Relaxed crystal structures

RbYS2 (R-3m), relaxed in PBE:
{"group": "R-3m", "cell": {"a": 4.081, "c": 23.028}, "sites": [["Rb", "3a", 0, 0, 0], ["Y", "3b", 0, 0, 0.5], ["S", "6c", 0, 0, 0.2306]]}

YCuS2 (Pnma), relaxed in PBE:
{"group": "Pnma", "cell": {"a": 13.491, "b": 3.963, "c": 6.262}, "sites": [["Y", "4c", 0.1337, 0.25, 0], ["Cu", "4c", 0.4557, 0.25, 0.8749], ["S", "4c", 0.2966, 0.25, 0.7418], ["S", "4c", 0.4607, 0.25, 0.2535]]}

YCu3S3 (R-3), relaxed in PBE:
{"group": "R-3", "cell": {"a": 6.704, "c": 19.143}, "sites": [["Y", "6c", 0, 0, 0.3335], ["Cu", "18f", 0.3264, -0.0072, 0.2103], ["S", "18f", 0.3329, 0.001, 0.0839]]}

YScS3 (Pnma), relaxed in PBE:
{"group": "Pnma", "cell": {"a": 7.017, "b": 9.544, "c": 6.391}, "sites": [["Y", "4c", 0.1009, 0.25, 0.959], ["Sc", "4b", 0, 0, 0.5], ["S", "4c", 0.4522, 0.25, 0.1441], ["S", "8d", 0.3152, 0.0713, 0.6766]]}

YCu5S4 (P2/m), relaxed in PBE:
{"group": "P2/m", "cell": {"a": 6.795, "b": 3.926, "c": 6.465, "beta": 88.42}, "sites": [["Y", "1a", 0, 0, 0], ["Cu", "1d", 0.5, 0, 0], ["Cu", "2m", 0.3437, 0, 0.646], ["Cu", "2n", 0.8513, 0.5, 0.6344], ["S", "2m", 0.3103, 0, 0.2756], ["S", "2n", 0.8278, 0.5, 0.2494]]}

YCu5S4 (P2/c), relaxed in PBE:
{"group": "P2/c", "cell": {"a": 6.487, "b": 7.849, "c": 6.757, "beta": 92.18}, "sites": [["Y", "2e", 0, 0.8686, 0.25], ["Cu", "2c", 0, 0.5, 0], ["Cu", "4g", 0.6297, 0.1176, 0.0725], ["Cu", "4g", 0.6459, 0.6269, 0.057], ["S", "4g", 0.2494, 0.1203, 0.0935], ["S", "4g", 0.2761, 0.6374, 0.1004]]}

YCu2BS4 (I-42m), relaxed in PBE:
{"group": "I-42m", "cell": {"a": 6.068, "c": 7.214}, "sites": [["Y", "2a", 0, 0, 0], ["B", "2b", 0, 0, 0.5], ["Cu", "4d", 0, 0.5, 0.25], ["S", "8i", 0.1838, 0.1838, 0.3485]]}

YCu2BS4 (Ama2), relaxed in PBE:
{"group": "Ama2", "cell": {"a": 9.714, "b": 9.553, "c": 5.881}, "sites": [["Y", "4a", 0, 0, 0], ["B", "4b", 0.25, 0.1494, 0.4182], ["Cu", "8c", 0.1217, 0.2983, 0.9171], ["S", "4b", 0.25, 0.9748, 0.2524], ["S", "4b", 0.25, 0.1099, 0.7382], ["S", "8c", 0.093, 0.2493, 0.2963]]}

YCu5S4 (C2/c), relaxed in PBE:
{"group": "C2/c", "cell": {"a": 12.924, "b": 7.844, "c": 6.782, "beta": 91.5}, "sites": [["Y", "4e", 0, 0.8675, 0.25], ["Cu", "4b", 0, 0.5, 0], ["Cu", "8f", 0.8237, 0.1109, 0.0758], ["Cu", "8f", 0.8155, 0.6245, 0.0698], ["S", "8f", 0.1244, 0.1271, 0.0898], ["S", "8f", 0.1375, 0.6388, 0.0958]]}

YCu5S4 (C2/m), no spin, relaxed in PBE:
{"group": "C2/m", "cell": {"a": 14.371, "b": 3.931, "c": 6.803, "beta": 116.08}, "sites": [["Y", "2a", 0, 0, 0], ["Cu", "2c", 0, 0, 0.5], ["Cu", "4i", 0.8179, 0, 0.1621], ["Cu", "4i", 0.3232, 0, 0.68], ["S", "4i", 0.1359, 0, 0.4437], ["S", "4i", 0.6278, 0, 0.9507]]}

YCu5S4 (P-1), no spin, relaxed in PBE:
{"group": "P-1", "cell": {"a": 7.456, "b": 7.845, "c": 6.775, "alpha": 90.16, "beta": 65.19, "gamma": 74.78}, "sites": [["Y", "2i", -0.0001, 0.8672, 0.251], ["Cu", "1c", 0, 0.5, 0], ["Cu", "1g", 0, 0.5, 0.5], ["Cu", "2i", 0.6491, 0.2086, 0.2408], ["Cu", "2i", 0.6235, 0.9736, 0.7623], ["Cu", "2i", 0.6368, 0.7198, 0.2436], ["Cu", "2i", 0.6463, 0.4574, 0.7305], ["S", "2i", 0.2456, 0.0615, 0.972], ["S", "2i", 0.2541, 0.8202, 0.4648], ["S", "2i", 0.2769, 0.5635, 0.9653], ["S", "2i", 0.2758, 0.2946, 0.4638]]}

YCu3BeS4 (Pc), relaxed in PBE:
{"group": "Pc", "cell": {"a": 6.469, "b": 7.511, "c": 6.534, "beta": 88.26}, "sites": [["Y", "2a", 0, 0.8598, 0.25], ["Cu", "2a", 0.623, 0.1339, 0.0709], ["Cu", "2a", 0.3616, 0.892, 0.9158], ["Cu", "2a", 0.3559, 0.3644, 0.9101], ["Be", "2a", 0.6036, 0.6195, 0.0781], ["S", "2a", 0.2247, 0.1308, 0.0912], ["S", "2a", 0.7323, 0.8636, 0.923], ["S", "2a", 0.2722, 0.6272, 0.0751], ["S", "2a", 0.7204, 0.396, 0.8869]]}

YCu4AuS4 (C2/c), relaxed in PBE:
{"group": "C2/c", "cell": {"a": 12.612, "b": 8.633, "c": 6.866, "beta": 88.9}, "sites": [["Y", "4e", 0, 0.8763, 0.25], ["Au", "4b", 0, 0.5, 0], ["Cu", "8f", 0.8197, 0.1009, 0.1007], ["Cu", "8f", 0.8123, 0.6742, 0.1111], ["S", "8f", 0.1298, 0.1126, 0.0718], ["S", "8f", 0.1357, 0.6714, 0.0725]]}

YCu5S4 (C2/c), no spin, relaxed in PBE:
{"group": "C2/c", "cell": {"a": 12.927, "b": 7.844, "c": 6.78, "beta": 91.38}, "sites": [["Y", "4e", 0, 0.8674, 0.25], ["Cu", "4b", 0, 0.5, 0], ["Cu", "8f", 0.8238, 0.1106, 0.0771], ["Cu", "8f", 0.8155, 0.6246, 0.0709], ["S", "8f", 0.1243, 0.1271, 0.0891], ["S", "8f", 0.1375, 0.639, 0.0949]]}

Y3Cu3Sb4 (I-43d), relaxed in PBE:
{"group": "I-43d", "cell": {"a": 9.604}, "sites": [["Y", "12a", 0.375, 0, 0.25], ["Cu", "12b", 0.875, 0, 0.25], ["Sb", "16c", 0.0802, 0.0802, 0.0802]]}
